Relaxed structures from a DFT study of P on Si's site at the Si core of the basal 90° Shockley partial in SiC (P63mc)

They can include metastable forms and reference structures, such as a clean host or a free molecule. Learned potentials proposed many of the starting structures, and made any amorphous part.

The defect in the dipole's cell (C448PSi447, charge -1), relaxed in r2SCAN:
896
Lattice="19.5527 -20.1928 -1.5565 17.7566 20.1928 1.5522 0 0 12.3107" pbc="T T T"
Si 8.973 -2.386 -0.185
C 8.889 -5.505 -0.063
C 17.575 -17.965 -0.014
Si 19.367 -17.34 -0.006
C 19.454 -15.447 -0.01
Si 15.941 -14.795 -0.007
Si 21.242 -14.826 -0.012
C 15.974 -12.903 -0.01
C 21.286 -12.92 -0.012
Si 14.209 -12.276 -0.01
Si 19.514 -12.289 -0.011
Si 24.854 -12.31 -0.019
C 14.206 -10.401 -0.012
C 19.522 -10.395 -0.011
C 24.866 -10.397 -0.015
Si 12.431 -9.791 -0.013
Si 17.744 -9.766 -0.011
Si 23.085 -9.754 -0.013
Si 28.433 -9.762 -0.016
C 12.412 -7.917 -0.019
C 17.721 -7.872 -0.011
C 23.078 -7.842 -0.011
C 28.443 -7.833 -0.01
Si 8.883 -7.354 -0.035
Si 14.172 -7.283 -0.012
Si 19.491 -7.24 -0.01
Si 24.861 -7.196 -0.01
Si 30.235 -7.208 -0.017
C 14.13 -5.406 -0.009
C 19.437 -5.35 -0.009
C 24.833 -5.281 -0.006
C 30.262 -5.293 -0.019
Si 10.644 -4.888 -0.019
Si 5.408 -4.812 -0.021
Si 15.875 -4.748 -0.007
Si 21.202 -4.706 -0.01
Si 32.081 -4.69 -0.011
Si 26.623 -4.611 0.022
C 10.652 -3.056 -0.009
C 5.489 -2.926 -0.019
C 15.774 -2.857 0
C 21.088 -2.81 -0.012
C 32.161 -2.784 -0.015
Si 13.989 -2.254 0.003
Si 3.787 -2.236 0.011
Si 19.268 -2.197 -0.006
Si 24.647 -2.115 0.008
Si 30.373 -2.112 -0.026
C 13.784 -0.366 0.027
C 19.058 -0.312 -0.003
C 36.009 -0.305 -0.004
C 26.572 -2.663 0.074
C 4.051 -0.345 0.072
Si 5.929 0.245 0.124
Si 11.99 0.229 0.071
Si 27.183 0.552 0.368
Si 9.403 0.205 1.202
C 8.071 -3.028 1.362
Si 25.09 0.529 1.395
C 8.966 2.095 1.413
C 20.229 -17.98 1.533
Si 22.035 -17.364 1.535
C 22.119 -15.465 1.53
C 16.806 -15.431 1.528
Si 23.919 -14.851 1.523
Si 18.584 -14.811 1.528
C 13.328 -12.882 1.53
C 18.627 -12.912 1.528
C 23.956 -12.938 1.522
Si 16.86 -12.283 1.528
Si 22.18 -12.295 1.526
C 11.55 -10.41 1.527
C 16.861 -10.397 1.527
C 22.192 -10.392 1.526
C 27.54 -10.409 1.522
Si 9.774 -9.809 1.524
Si 15.086 -9.777 1.528
Si 20.41 -9.761 1.528
Si 25.76 -9.754 1.524
C 9.765 -7.944 1.511
C 15.064 -7.893 1.526
C 20.393 -7.86 1.529
C 25.763 -7.831 1.528
Si 11.53 -7.326 1.526
Si 16.825 -7.256 1.528
Si 22.169 -7.225 1.528
Si 27.549 -7.186 1.531
C 6.256 -5.457 1.516
C 11.509 -5.464 1.529
C 16.773 -5.371 1.531
C 22.121 -5.329 1.529
C 27.556 -5.263 1.542
Si 8.029 -4.877 1.457
Si 13.242 -4.787 1.529
Si 18.528 -4.726 1.531
Si 23.895 -4.674 1.532
Si 29.384 -4.656 1.532
C 2.886 -2.871 1.542
C 13.168 -2.896 1.541
C 18.414 -2.832 1.533
C 23.781 -2.779 1.533
C 29.45 -2.758 1.533
Si 6.371 -2.357 1.526
Si 11.396 -2.311 1.526
Si 16.611 -2.217 1.541
Si 21.943 -2.174 1.53
Si 33.116 -2.174 1.529
C 21.702 -0.291 1.526
C 33.36 -0.285 1.504
Si 19.898 0.329 1.538
Si 35.158 0.338 1.524
Si 29.929 0.403 1.534
C 14.382 2.177 1.549
C 19.725 2.221 1.541
C 24.912 2.381 1.547
Si 5.177 2.796 1.543
Si 10.75 2.757 1.516
Si 16.153 2.821 1.545
Si 21.469 2.865 1.538
Si 31.855 2.895 1.541
C 5.248 4.698 1.536
C 10.688 4.66 1.53
C 16.068 4.712 1.542
C 21.398 4.75 1.544
C 31.923 4.781 1.546
Si 7.054 5.308 1.509
Si 12.468 5.315 1.539
Si 17.838 5.355 1.542
Si 28.428 5.456 1.549
C 7.079 7.23 1.527
C 12.444 7.226 1.541
C 17.799 7.25 1.543
C 23.12 7.283 1.548
C 28.429 7.321 1.545
Si 10.654 7.853 1.537
Si 16.013 7.869 1.543
Si 21.343 7.887 1.544
Si 26.654 7.913 1.549
C 10.658 9.771 1.541
C 16.007 9.764 1.543
C 21.33 9.765 1.542
C 26.645 9.775 1.539
Si 14.229 10.402 1.543
Si 19.559 10.396 1.543
Si 24.869 10.382 1.54
C 24.866 12.25 1.535
C 14.252 12.307 1.545
C 19.572 12.287 1.544
Si 16.04 12.93 1.546
Si 21.347 12.899 1.542
C 16.095 14.823 1.549
C 21.389 14.78 1.543
Si 17.891 15.45 1.549
Si 27.658 -2.085 1.605
C 11.154 -0.421 1.592
C 1.34 -0.316 1.552
C 16.393 -0.331 1.558
Si 3.148 0.305 1.57
Si 14.571 0.285 1.582
C 3.352 2.194 1.551
C 30.082 2.291 1.558
Si 26.661 2.995 1.609
C 26.666 4.847 1.575
Si 23.149 5.404 1.551
C 18.002 17.345 1.555
Si 16.254 17.996 1.553
C 28.155 -0.235 1.737
C 6.744 -0.522 1.759
C 8.276 -0.527 2.472
Si 8.807 -2.357 2.905
Si 8.883 -7.341 3.045
C 8.878 -5.48 3.02
Si 10.618 -4.832 3.049
Si 24.688 -2.118 3.042
C 30.818 -0.251 3.019
C 24.422 -0.235 2.997
Si 22.56 0.362 3.048
Si 7.939 2.72 2.973
C 7.954 4.642 3.026
C 17.572 -17.964 3.067
Si 19.361 -17.341 3.067
C 19.452 -15.447 3.068
Si 15.95 -14.785 3.067
Si 21.24 -14.822 3.068
C 15.98 -12.897 3.069
C 21.285 -12.919 3.065
Si 14.212 -12.279 3.07
Si 19.514 -12.288 3.067
Si 24.855 -12.312 3.058
C 14.208 -10.404 3.068
C 19.521 -10.394 3.067
C 24.868 -10.398 3.063
Si 12.434 -9.796 3.065
Si 17.743 -9.766 3.067
Si 23.085 -9.756 3.065
Si 28.433 -9.761 3.062
C 12.418 -7.927 3.06
C 17.721 -7.873 3.067
C 23.077 -7.844 3.067
C 28.443 -7.832 3.07
Si 14.174 -7.284 3.063
Si 19.49 -7.241 3.067
Si 24.859 -7.198 3.067
Si 30.235 -7.207 3.074
C 14.133 -5.406 3.064
C 19.436 -5.351 3.069
C 24.833 -5.288 3.068
C 30.263 -5.292 3.082
Si 5.408 -4.818 3.065
Si 15.875 -4.747 3.07
Si 21.201 -4.707 3.068
Si 32.086 -4.699 3.073
Si 26.623 -4.62 3.074
C 5.495 -2.941 3.073
C 10.575 -2.937 3.056
C 15.771 -2.853 3.077
C 21.083 -2.814 3.068
C 32.179 -2.805 3.078
C 26.573 -2.687 3.077
Si 3.783 -2.246 3.081
Si 13.98 -2.248 3.085
Si 19.266 -2.199 3.073
Si 30.41 -2.112 3.071
C 3.97 -0.35 3.111
C 13.7 -0.366 3.139
C 19.049 -0.315 3.07
C 35.995 -0.301 3.078
Si 5.762 0.242 3.146
Si 0.5 0.325 3.096
Si 17.249 0.311 3.084
Si 32.56 0.364 3.053
C 6.066 2.132 3.068
C 11.662 2.119 3.086
C 17.07 2.205 3.081
C 22.354 2.247 3.079
C 32.707 2.256 3.076
C 27.521 2.375 3.15
Si 13.452 2.782 3.089
Si 18.825 2.843 3.078
Si 24.073 2.928 3.099
Si 34.485 2.874 3.079
Si 29.275 2.994 3.093
C 13.377 4.681 3.08
C 18.742 4.73 3.08
C 24.032 4.8 3.099
C 29.301 4.849 3.084
Si 9.757 5.278 3.064
Si 15.157 5.334 3.082
Si 20.502 5.374 3.082
Si 25.785 5.441 3.109
Si 31.074 5.436 3.085
C 9.759 7.207 3.075
C 15.123 7.238 3.082
C 20.464 7.262 3.083
C 25.772 7.309 3.093
Si 7.978 7.862 3.069
Si 13.333 7.859 3.081
Si 18.684 7.878 3.082
Si 23.997 7.902 3.087
Si 29.314 7.918 3.084
C 13.333 9.766 3.082
C 18.673 9.765 3.082
C 23.984 9.769 3.08
Si 11.554 10.418 3.081
Si 16.899 10.399 3.082
Si 22.212 10.39 3.081
C 11.57 12.34 3.084
C 16.919 12.297 3.084
C 22.217 12.27 3.08
Si 18.699 12.919 3.084
Si 23.991 12.868 3.073
Si 13.367 12.95 3.083
C 13.412 14.849 3.085
C 18.753 14.808 3.087
Si 20.538 15.429 3.085
Si 15.221 15.466 3.087
C 15.326 17.363 3.089
Si 18.908 17.982 3.095
Si 11.82 0.219 3.187
Si 27.88 0.565 3.447
Si 8.337 0.214 4.294
C 8.056 -3.007 4.496
Si 29.963 0.539 4.473
C 8.795 2.081 4.503
C 20.226 -17.976 4.608
Si 22.034 -17.357 4.613
C 22.119 -15.463 4.604
C 16.805 -15.434 4.608
Si 23.917 -14.851 4.597
Si 18.585 -14.809 4.609
C 13.326 -12.891 4.609
C 18.626 -12.911 4.607
C 23.955 -12.938 4.598
Si 16.86 -12.281 4.608
Si 22.18 -12.296 4.603
C 11.551 -10.412 4.604
C 16.861 -10.396 4.607
C 22.192 -10.393 4.604
C 27.54 -10.41 4.598
Si 9.775 -9.81 4.599
Si 15.086 -9.775 4.605
Si 20.41 -9.761 4.606
Si 25.761 -9.753 4.602
C 9.766 -7.946 4.584
C 15.063 -7.89 4.604
C 20.394 -7.859 4.606
C 25.762 -7.83 4.606
Si 11.529 -7.324 4.589
Si 16.825 -7.256 4.606
Si 22.171 -7.222 4.606
Si 27.546 -7.18 4.61
C 6.257 -5.463 4.597
C 11.507 -5.459 4.582
C 16.773 -5.37 4.608
C 22.126 -5.324 4.607
C 27.537 -5.248 4.622
Si 8.02 -4.868 4.556
Si 13.248 -4.799 4.603
Si 18.528 -4.726 4.609
Si 23.905 -4.668 4.605
Si 29.34 -4.611 4.608
C 2.889 -2.866 4.621
C 13.182 -2.918 4.613
C 18.413 -2.833 4.612
C 23.812 -2.764 4.597
C 29.337 -2.637 4.605
Si 11.415 -2.364 4.626
Si 6.375 -2.297 4.609
Si 16.613 -2.217 4.616
Si 21.953 -2.172 4.601
Si 33.122 -2.172 4.61
C 1.356 -0.317 4.643
C 16.407 -0.331 4.622
C 21.697 -0.293 4.577
C 33.351 -0.282 4.612
Si 14.596 0.287 4.64
Si 19.894 0.327 4.6
Si 35.153 0.341 4.622
Si 25.12 0.39 4.602
C 3.364 2.189 4.635
C 14.397 2.18 4.622
C 19.719 2.22 4.615
C 24.955 2.286 4.633
C 30.14 2.388 4.619
Si 10.681 2.684 4.598
Si 5.198 2.784 4.63
Si 16.161 2.824 4.62
Si 21.462 2.866 4.616
Si 31.891 2.938 4.621
C 10.655 4.619 4.61
C 5.255 4.688 4.616
C 16.073 4.714 4.619
C 21.394 4.751 4.62
C 31.94 4.809 4.621
Si 7.061 5.293 4.588
Si 12.451 5.295 4.616
Si 17.841 5.356 4.619
Si 23.143 5.414 4.626
Si 28.429 5.447 4.634
C 7.081 7.222 4.605
C 12.436 7.215 4.618
C 17.8 7.251 4.62
C 23.117 7.289 4.625
C 28.429 7.316 4.625
Si 10.652 7.854 4.614
Si 16.014 7.87 4.62
Si 21.341 7.89 4.622
Si 26.655 7.911 4.628
C 10.658 9.772 4.618
C 16.008 9.765 4.621
C 21.328 9.766 4.62
C 26.644 9.773 4.617
Si 14.23 10.404 4.62
Si 19.558 10.396 4.621
Si 24.87 10.384 4.617
C 14.251 12.311 4.622
C 19.571 12.286 4.622
C 24.867 12.254 4.612
Si 16.04 12.931 4.623
Si 21.346 12.898 4.62
C 16.095 14.824 4.626
C 21.388 14.778 4.621
Si 17.89 15.453 4.627
C 18.001 17.35 4.633
Si 16.249 17.998 4.631
Si 27.386 -2.069 4.672
C 6.591 -0.402 4.688
Si 3.175 0.3 4.667
Si 26.668 2.973 4.674
C 26.665 4.832 4.651
C 11.025 -0.535 4.836
C 26.9 -0.235 4.81
C 9.482 -0.555 5.513
Si 8.973 -2.386 5.97
C 17.574 -17.965 6.143
C 19.454 -15.448 6.146
Si 15.942 -14.793 6.148
Si 21.242 -14.826 6.144
C 15.975 -12.902 6.145
C 21.286 -12.92 6.144
Si 14.21 -12.277 6.145
Si 19.514 -12.289 6.145
Si 24.854 -12.31 6.136
C 14.206 -10.401 6.144
C 19.522 -10.395 6.144
C 24.866 -10.398 6.141
Si 12.431 -9.791 6.142
Si 17.744 -9.766 6.145
Si 23.084 -9.755 6.143
Si 28.433 -9.762 6.139
C 12.412 -7.917 6.136
C 17.721 -7.872 6.145
C 23.077 -7.844 6.144
C 28.443 -7.833 6.145
Si 8.883 -7.354 6.12
Si 14.172 -7.283 6.143
Si 19.491 -7.24 6.146
Si 24.859 -7.198 6.145
Si 30.234 -7.206 6.138
C 8.889 -5.505 6.092
C 14.13 -5.405 6.146
C 19.437 -5.35 6.147
C 30.26 -5.289 6.136
Si 10.644 -4.887 6.136
Si 5.408 -4.812 6.134
Si 15.875 -4.748 6.148
Si 21.202 -4.706 6.145
Si 32.079 -4.689 6.144
C 10.652 -3.056 6.146
C 5.489 -2.926 6.137
C 21.088 -2.81 6.143
C 32.157 -2.783 6.141
Si 19.268 -2.197 6.149
Si 30.367 -2.107 6.128
C 24.234 -0.261 6.101
C 30.618 -0.214 6.091
Si 22.49 0.352 6.127
Si 32.491 0.377 6.133
C 11.688 2.121 6.142
Si 7.949 2.722 6.09
C 7.957 4.645 6.126
Si 9.758 5.282 6.145
Si 7.978 7.862 6.146
Si 19.366 -17.34 6.15
C 24.83 -5.286 6.151
Si 26.62 -4.622 6.181
C 15.775 -2.857 6.155
C 26.564 -2.688 6.242
Si 13.989 -2.254 6.158
Si 3.787 -2.236 6.166
Si 24.645 -2.115 6.167
C 13.785 -0.366 6.182
C 4.051 -0.345 6.227
C 19.057 -0.312 6.151
C 36.006 -0.305 6.153
Si 11.99 0.229 6.226
Si 0.493 0.326 6.168
Si 17.242 0.311 6.165
C 6.098 2.141 6.184
C 17.067 2.204 6.161
C 22.341 2.247 6.151
C 32.697 2.256 6.156
C 27.518 2.352 6.23
Si 13.464 2.794 6.153
Si 18.825 2.841 6.158
Si 24.061 2.932 6.152
Si 34.478 2.865 6.157
Si 29.277 2.955 6.172
C 13.382 4.688 6.155
C 18.741 4.729 6.159
C 24.03 4.802 6.159
C 29.293 4.823 6.169
Si 15.16 5.338 6.156
Si 20.501 5.372 6.16
Si 25.788 5.438 6.183
Si 31.066 5.42 6.161
C 9.76 7.21 6.152
C 15.124 7.24 6.158
C 20.464 7.261 6.161
C 25.772 7.306 6.171
Si 13.334 7.859 6.156
Si 18.684 7.878 6.16
Si 23.996 7.901 6.164
Si 29.314 7.917 6.162
C 13.334 9.764 6.157
C 18.673 9.765 6.16
C 23.985 9.769 6.157
Si 11.555 10.414 6.158
Si 16.899 10.399 6.16
Si 22.212 10.389 6.158
C 11.574 12.331 6.162
C 16.919 12.297 6.162
C 22.217 12.269 6.158
Si 13.369 12.948 6.163
Si 18.7 12.919 6.161
Si 23.991 12.865 6.153
C 13.416 14.847 6.167
C 18.753 14.808 6.164
Si 20.538 15.431 6.163
Si 15.223 15.467 6.166
C 15.33 17.364 6.17
Si 18.91 17.982 6.176
Si 5.929 0.245 6.279
Si 27.163 0.541 6.537
Si 9.403 0.205 7.357
C 8.071 -3.028 7.518
Si 8.029 -4.877 7.612
Si 25.075 0.526 7.559
C 8.966 2.096 7.568
C 20.229 -17.98 7.689
Si 22.035 -17.363 7.69
C 22.119 -15.465 7.685
C 16.806 -15.431 7.684
Si 23.919 -14.851 7.678
Si 18.584 -14.812 7.683
C 13.327 -12.884 7.685
C 18.627 -12.912 7.684
C 23.956 -12.938 7.677
Si 16.86 -12.283 7.684
Si 22.18 -12.295 7.681
C 11.55 -10.41 7.682
C 16.861 -10.398 7.683
C 22.192 -10.393 7.682
C 27.54 -10.41 7.677
Si 9.774 -9.808 7.679
Si 15.086 -9.777 7.683
Si 20.409 -9.761 7.683
Si 25.76 -9.755 7.68
C 9.765 -7.943 7.667
C 15.064 -7.893 7.681
C 20.392 -7.861 7.684
C 25.763 -7.832 7.683
Si 11.53 -7.326 7.681
Si 16.825 -7.256 7.684
Si 22.169 -7.225 7.683
Si 27.549 -7.189 7.688
C 6.256 -5.457 7.671
C 11.509 -5.464 7.684
C 16.773 -5.37 7.686
C 22.12 -5.33 7.685
C 27.556 -5.268 7.7
Si 13.242 -4.787 7.684
Si 18.528 -4.726 7.686
Si 23.894 -4.676 7.687
Si 29.381 -4.654 7.686
C 2.886 -2.871 7.697
C 13.168 -2.896 7.696
C 18.414 -2.832 7.689
C 23.777 -2.781 7.69
C 29.44 -2.751 7.689
Si 6.371 -2.357 7.681
Si 11.396 -2.311 7.681
Si 16.611 -2.216 7.696
Si 21.94 -2.174 7.687
Si 33.114 -2.175 7.684
C 11.154 -0.421 7.747
C 1.34 -0.316 7.707
C 16.393 -0.331 7.713
C 21.693 -0.291 7.684
C 33.353 -0.286 7.663
Si 3.148 0.305 7.725
Si 14.57 0.285 7.738
Si 19.894 0.329 7.694
Si 35.155 0.338 7.681
Si 29.938 0.422 7.697
C 3.351 2.194 7.707
C 14.382 2.177 7.705
C 19.722 2.221 7.696
C 30.087 2.301 7.709
C 24.902 2.379 7.704
Si 5.177 2.796 7.698
Si 10.751 2.757 7.671
Si 16.153 2.821 7.7
Si 21.466 2.866 7.693
Si 31.861 2.9 7.692
C 5.248 4.698 7.692
C 10.688 4.66 7.686
C 16.068 4.712 7.697
C 21.397 4.75 7.7
C 26.67 4.834 7.736
C 31.924 4.784 7.701
Si 7.055 5.308 7.665
Si 12.468 5.315 7.694
Si 17.838 5.355 7.697
Si 23.148 5.405 7.705
Si 28.428 5.453 7.702
C 7.079 7.23 7.682
C 12.444 7.226 7.696
C 17.799 7.25 7.698
C 23.119 7.283 7.703
C 28.428 7.319 7.701
Si 10.654 7.853 7.693
Si 16.013 7.869 7.698
Si 21.343 7.887 7.7
Si 26.654 7.913 7.705
C 10.658 9.771 7.696
C 16.007 9.764 7.699
C 21.329 9.765 7.698
C 26.645 9.775 7.694
Si 14.229 10.401 7.698
Si 19.558 10.396 7.698
Si 24.869 10.382 7.695
C 24.866 12.249 7.69
C 14.252 12.307 7.701
C 19.572 12.287 7.699
Si 16.04 12.93 7.701
Si 21.347 12.899 7.697
C 16.095 14.823 7.704
C 21.389 14.78 7.698
Si 17.89 15.45 7.704
C 18.002 17.345 7.711
Si 16.253 17.996 7.709
Si 27.641 -2.097 7.77
Si 26.652 2.98 7.754
C 6.744 -0.522 7.914
C 28.149 -0.212 7.957
C 8.276 -0.527 8.627
Si 8.807 -2.357 9.061
Si 7.939 2.72 9.128
C 17.572 -17.965 9.222
Si 19.361 -17.342 9.223
C 19.452 -15.447 9.224
Si 15.948 -14.788 9.223
Si 21.24 -14.822 9.223
C 15.978 -12.9 9.224
C 21.285 -12.919 9.22
Si 14.211 -12.28 9.226
Si 19.513 -12.288 9.223
Si 24.855 -12.312 9.214
C 14.208 -10.405 9.223
C 19.521 -10.394 9.222
C 24.868 -10.399 9.219
Si 12.434 -9.796 9.22
Si 17.743 -9.767 9.223
Si 23.085 -9.756 9.221
Si 28.433 -9.761 9.218
C 12.418 -7.927 9.215
C 17.721 -7.873 9.223
C 23.077 -7.844 9.222
C 28.443 -7.833 9.226
Si 8.883 -7.341 9.201
Si 14.174 -7.284 9.219
Si 19.49 -7.241 9.223
Si 24.859 -7.199 9.222
Si 30.235 -7.208 9.228
C 8.878 -5.48 9.175
C 14.133 -5.406 9.219
C 19.436 -5.351 9.225
C 24.833 -5.289 9.224
C 30.263 -5.291 9.235
Si 5.408 -4.818 9.22
Si 10.618 -4.832 9.204
Si 15.875 -4.746 9.225
Si 21.2 -4.707 9.224
Si 32.087 -4.7 9.228
Si 26.622 -4.624 9.23
C 5.495 -2.941 9.228
C 10.575 -2.937 9.211
C 15.771 -2.853 9.233
C 21.081 -2.815 9.225
C 32.177 -2.805 9.232
C 26.57 -2.688 9.239
Si 3.783 -2.246 9.236
Si 13.98 -2.248 9.24
Si 19.265 -2.199 9.229
Si 24.681 -2.119 9.198
Si 30.408 -2.116 9.226
C 19.047 -0.314 9.227
C 35.995 -0.301 9.232
C 24.407 -0.237 9.155
C 30.804 -0.249 9.183
Si 17.247 0.311 9.24
Si 22.551 0.362 9.204
Si 32.559 0.366 9.209
C 6.066 2.132 9.223
C 11.662 2.119 9.241
C 17.069 2.205 9.237
C 22.351 2.248 9.235
C 32.704 2.258 9.232
Si 13.452 2.782 9.244
Si 18.824 2.843 9.233
Si 34.485 2.874 9.236
Si 29.288 2.994 9.241
C 7.954 4.642 9.181
C 13.377 4.681 9.235
C 18.741 4.731 9.235
C 29.297 4.844 9.241
Si 9.757 5.278 9.22
Si 15.157 5.334 9.237
Si 20.501 5.374 9.237
Si 31.074 5.434 9.239
C 9.759 7.207 9.23
C 15.123 7.238 9.237
C 20.464 7.263 9.238
C 25.772 7.307 9.247
Si 7.978 7.862 9.225
Si 13.333 7.859 9.237
Si 18.684 7.878 9.237
Si 23.997 7.902 9.241
Si 29.313 7.918 9.239
C 13.333 9.766 9.238
C 18.673 9.765 9.237
C 23.985 9.768 9.235
Si 11.553 10.418 9.236
Si 16.899 10.399 9.238
Si 22.212 10.39 9.236
C 11.57 12.34 9.239
C 16.919 12.297 9.239
C 22.217 12.27 9.235
Si 18.699 12.919 9.239
Si 23.991 12.868 9.229
Si 13.367 12.95 9.238
C 13.412 14.849 9.239
C 18.753 14.808 9.242
Si 20.538 15.429 9.24
Si 15.221 15.466 9.242
C 15.325 17.364 9.244
C 3.971 -0.35 9.266
C 13.7 -0.366 9.295
Si 5.762 0.242 9.301
Si 11.82 0.219 9.342
Si 0.5 0.325 9.251
C 27.525 2.335 9.316
Si 24.066 2.935 9.252
C 24.031 4.803 9.254
Si 25.784 5.438 9.263
Si 18.908 17.982 9.25
P 27.924 0.586 9.597
Si 8.337 0.214 10.45
Si 29.978 0.533 10.63
C 9.766 -7.946 10.739
Si 11.529 -7.323 10.745
C 11.507 -5.459 10.737
Si 8.02 -4.868 10.711
C 8.056 -3.007 10.651
C 21.695 -0.293 10.734
Si 25.11 0.406 10.742
C 8.795 2.081 10.658
Si 7.061 5.293 10.743
C 20.227 -17.976 10.763
Si 22.034 -17.357 10.768
C 22.119 -15.463 10.759
C 16.804 -15.434 10.763
Si 23.917 -14.851 10.752
Si 18.584 -14.809 10.764
C 13.326 -12.891 10.765
C 18.626 -12.911 10.762
C 23.955 -12.938 10.753
Si 16.859 -12.283 10.763
Si 22.18 -12.296 10.759
C 11.551 -10.411 10.759
C 16.861 -10.397 10.762
C 22.192 -10.393 10.76
C 27.54 -10.41 10.754
Si 9.775 -9.81 10.754
Si 15.086 -9.775 10.761
Si 20.41 -9.761 10.761
Si 25.761 -9.754 10.758
C 15.063 -7.891 10.759
C 20.394 -7.859 10.762
C 25.763 -7.829 10.761
Si 16.825 -7.256 10.761
Si 22.171 -7.222 10.761
Si 27.547 -7.181 10.766
C 6.257 -5.463 10.752
C 16.772 -5.37 10.764
C 22.126 -5.324 10.762
C 27.538 -5.247 10.777
Si 13.248 -4.799 10.758
Si 18.527 -4.726 10.764
Si 23.904 -4.668 10.76
Si 29.344 -4.617 10.764
C 2.889 -2.866 10.777
C 13.182 -2.918 10.768
C 18.412 -2.833 10.768
C 23.81 -2.766 10.753
C 29.344 -2.644 10.76
Si 11.415 -2.364 10.781
Si 6.375 -2.297 10.764
Si 16.612 -2.217 10.772
Si 21.95 -2.173 10.757
Si 33.123 -2.173 10.764
Si 27.41 -2.068 10.813
C 6.591 -0.402 10.843
C 1.357 -0.318 10.798
C 16.406 -0.331 10.779
C 33.354 -0.281 10.764
Si 3.175 0.3 10.822
Si 14.596 0.287 10.795
Si 19.893 0.328 10.756
Si 35.156 0.341 10.777
C 3.365 2.19 10.79
C 14.397 2.18 10.778
C 19.719 2.22 10.771
C 24.95 2.292 10.783
C 30.125 2.372 10.774
Si 10.681 2.684 10.753
Si 5.198 2.784 10.785
Si 16.161 2.824 10.776
Si 21.461 2.866 10.772
Si 31.888 2.933 10.777
Si 26.66 2.976 10.84
C 10.655 4.619 10.765
C 5.255 4.688 10.771
C 16.073 4.714 10.775
C 21.394 4.751 10.776
C 26.668 4.829 10.802
C 31.934 4.803 10.777
Si 12.451 5.295 10.771
Si 17.841 5.356 10.775
Si 23.142 5.415 10.782
Si 28.431 5.447 10.791
C 7.081 7.222 10.76
C 12.436 7.215 10.773
C 17.8 7.251 10.776
C 23.116 7.29 10.78
C 28.429 7.315 10.78
Si 10.652 7.854 10.77
Si 16.014 7.87 10.775
Si 21.341 7.89 10.777
Si 26.655 7.912 10.782
C 10.658 9.772 10.773
C 16.008 9.765 10.776
C 21.328 9.767 10.775
C 26.645 9.773 10.771
Si 14.23 10.404 10.776
Si 19.558 10.396 10.776
Si 24.87 10.384 10.773
C 14.251 12.311 10.777
C 19.571 12.286 10.777
C 24.867 12.254 10.767
Si 16.04 12.931 10.778
Si 21.346 12.898 10.775
C 16.094 14.824 10.781
C 21.388 14.778 10.777
Si 17.89 15.452 10.782
C 18.001 17.35 10.788
Si 16.249 17.997 10.785
C 26.936 -0.192 10.896
C 11.025 -0.535 10.991
C 9.482 -0.555 11.668
C 24.249 -0.261 12.247
C 30.625 -0.217 12.237
Si 7.949 2.722 12.245
Si 0.494 0.326 12.322
Si 17.243 0.311 12.321
Si 22.498 0.351 12.278
Si 32.501 0.378 12.287
C 6.098 2.14 12.339
C 11.688 2.121 12.297
C 17.068 2.204 12.317
C 22.344 2.246 12.305
C 32.694 2.256 12.311
Si 13.464 2.794 12.308
Si 18.825 2.841 12.313
Si 24.062 2.935 12.31
Si 34.477 2.865 12.312
Si 29.273 2.954 12.338
C 7.957 4.645 12.281
C 13.382 4.688 12.31
C 18.741 4.729 12.314
C 24.03 4.803 12.314
C 29.294 4.821 12.326
Si 9.758 5.282 12.3
Si 15.16 5.338 12.311
Si 20.502 5.372 12.316
Si 25.787 5.441 12.338
Si 31.065 5.42 12.318
C 9.76 7.21 12.307
C 15.124 7.24 12.313
C 20.464 7.261 12.316
C 25.772 7.308 12.323
Si 7.978 7.862 12.302
Si 13.334 7.859 12.311
Si 18.684 7.878 12.315
Si 23.996 7.902 12.319
Si 29.314 7.918 12.317
C 13.334 9.764 12.313
C 18.673 9.765 12.315
C 23.985 9.769 12.312
Si 11.555 10.413 12.313
Si 16.899 10.399 12.315
Si 22.212 10.39 12.314
C 11.575 12.331 12.317
C 16.919 12.297 12.317
C 22.217 12.269 12.313
Si 13.369 12.948 12.318
Si 18.7 12.919 12.316
Si 23.991 12.865 12.308
C 13.416 14.847 12.322
C 18.753 14.808 12.319
Si 20.538 15.431 12.318
Si 15.223 15.467 12.321
C 15.331 17.364 12.325
Si 18.911 17.982 12.331
C 27.515 2.364 12.384
